Relaxed surfaces of Cu2ZnGeSe4 (I-42m)

Miller indices refer to the conventional cell with roughly a = 5.7 Å, c = 11.3 Å. A slab's termination, or an adsorbate's site, needn't be the most stable one. Unless it was free, the lattice is the bulk crystal's, which may come from another functional.

A (001) slab (6 Cu, 3 Ge, 12 Se and 3 Zn atoms), relaxed in r2SCAN:
24
Lattice="5.5796 0 0 0 5.5796 0 0 0 30.9201" pbc="T T F"
Cu 0 2.79 8.176
Se 1.619 1.285 8.386
Se 3.96 4.295 8.386
Zn 0 0 9.809
Ge 2.79 2.79 9.875
Se 4.175 1.429 11.314
Se 1.404 4.151 11.314
Cu 2.79 0 12.641
Cu 0 2.79 12.682
Se 1.372 1.362 14.016
Se 4.208 4.217 14.016
Ge 0 0 15.46
Zn 2.79 2.79 15.46
Se 4.208 1.362 16.904
Se 1.372 4.217 16.904
Cu 0 2.79 18.238
Cu 2.79 0 18.279
Se 1.404 1.429 19.606
Se 4.175 4.151 19.606
Ge 2.79 2.79 21.045
Zn 0 0 21.111
Se 3.96 1.285 22.534
Se 1.619 4.295 22.534
Cu 0 2.79 22.744

A (001) slab (6 Cu, 3 Ge, 12 Se and 3 Zn atoms), relaxed in r2SCAN with the first 12 atoms held:
24
Lattice="5.5796 0 0 0 5.5796 0 0 0 29.5673" pbc="T T F"
Se 4.212 1.367 11.311
Se 1.367 4.212 11.311
Cu 2.79 0 12.663
Cu 0 2.79 12.663
Se 1.422 1.422 14.016
Se 4.157 4.157 14.016
Zn 0 0 15.46
Ge 2.79 2.79 15.46
Se 4.157 1.422 16.904
Se 1.422 4.157 16.904
Cu 2.79 0 18.257
Cu 0 2.79 18.257
Cu 2.79 0 7.336
Cu 0 2.79 7.336
Se 1.533 1.533 8.242
Se 4.047 4.047 8.242
Ge 0 0 9.747
Zn 2.79 2.79 9.983
Se 1.366 1.366 19.578
Se 4.214 4.214 19.578
Ge 0 0 21.087
Zn 2.79 2.79 21.119
Se 4.239 1.341 22.456
Se 1.341 4.239 22.456

A (112) slab (8 Cu, 4 Ge, 16 Se and 4 Zn atoms), relaxed in r2SCAN with the first 16 atoms held:
32
Lattice="6.8448 0 0 0 7.8908 0 0 0 24.6444" pbc="T T F"
Ge 4.571 0 10.294
Cu 1.148 1.973 10.294
Zn 4.571 3.945 10.294
Cu 1.148 5.918 10.294
Se 2.276 0 11.042
Se 5.751 1.934 11.126
Se 2.231 3.945 11.106
Se 5.751 5.957 11.126
Zn 2.297 0 13.518
Cu 5.719 1.973 13.518
Ge 2.297 3.945 13.518
Cu 5.719 5.918 13.518
Se 6.802 0 14.33
Se 0.002 3.945 14.266
Se 3.476 2.012 14.35
Se 3.476 5.879 14.35
Ge 6.804 3.945 6.559
Cu 3.407 2.03 7.635
Cu 3.407 5.861 7.635
Zn 0.076 0 7.676
Se 4.514 0 7.85
Se 1.123 2.098 7.85
Se 4.659 3.945 7.832
Se 1.123 5.793 7.85
Ge 0.012 0 16.777
Cu 3.454 1.981 16.809
Zn 6.817 3.945 16.824
Cu 3.454 5.909 16.809
Se 4.591 0 17.542
Se 4.518 3.945 17.545
Se 1.161 1.911 17.626
Se 1.161 5.979 17.626

A (110) slab (6 Cu, 3 Ge, 12 Se and 3 Zn atoms), relaxed in r2SCAN with the first 8 atoms held:
24
Lattice="6.8448 0 0 -2.2966 6.4481 0 0 0 24.0425" pbc="T T F"
Ge 0 0 11.015
Se 2.294 0.748 11.015
Zn 2.274 3.224 11.015
Se 4.614 4.036 11.015
Se 5.665 0.832 12.949
Cu 3.422 0 12.988
Cu -1.148 3.224 12.988
Se 1.094 4.056 13.027
Ge 2.224 3.259 6.874
Se 2.46 0.789 6.96
Se 4.631 3.865 6.96
Zn -1.874 6.15 7.553
Cu -1.119 3.266 8.996
Se 1.145 4.021 9.01
Cu 1.096 6.407 8.996
Se 5.678 0.823 9.074
Se 2.286 0.826 14.936
Se 4.537 4.018 14.936
Ge 2.246 3.244 15.003
Zn 6.735 0.078 15.116
Cu -0.883 2.903 16.423
Cu 1.518 6.306 16.423
Se 1.14 4.024 16.93
Se 5.801 0.736 17.191

A (111) slab (12 Cu, 6 Ge, 24 Se and 6 Zn atoms), relaxed in r2SCAN with the first 20 atoms held:
48
Lattice="7.8908 0 0 -3.9454 11.8621 0 0 0 24.8588" pbc="T T F"
Se 3.945 3.244 10.347
Se 0 3.27 10.274
Zn 0 10.55 10.791
Ge 3.945 10.55 10.791
Se 1.934 0.049 11.271
Se 5.957 0.049 11.271
Cu -1.973 7.256 11.721
Cu 1.973 7.256 11.721
Se 3.945 8.545 12.134
Se 0 8.519 12.208
Zn 0 3.963 12.651
Ge 3.945 3.963 12.651
Se 2.012 5.324 13.131
Se 5.879 5.324 13.131
Cu 1.973 0.669 13.581
Cu 5.918 0.669 13.581
Se 3.945 1.958 13.994
Se 0 1.932 14.068
Ge 0 9.238 14.512
Zn 3.945 9.238 14.512
Ge 3.945 0.089 6.724
Se 2.084 1.599 7.43
Se 5.807 1.599 7.43
Zn 0 0.489 7.679
Se 0 10.04 8.402
Se 3.945 9.972 8.435
Ge 0 5.037 8.504
Cu -1.927 8.772 8.568
Cu 1.927 8.772 8.568
Se -1.853 6.6 9.371
Se 1.853 6.6 9.371
Zn 3.945 5.502 9.504
Cu 1.942 1.969 9.778
Cu 5.948 1.969 9.778
Se -1.94 10.607 14.983
Se 1.94 10.607 14.983
Cu -1.992 6.063 15.462
Cu 1.992 6.063 15.462
Se 0 7.324 15.896
Se 3.945 7.296 15.893
Ge 0 2.792 16.369
Zn 3.945 2.734 16.455
Cu 2.041 0.025 16.946
Cu 5.85 0.025 16.946
Se 1.911 4.112 16.877
Se 5.98 4.112 16.877
Se 0 0.853 17.757
Se 3.945 0.845 17.94
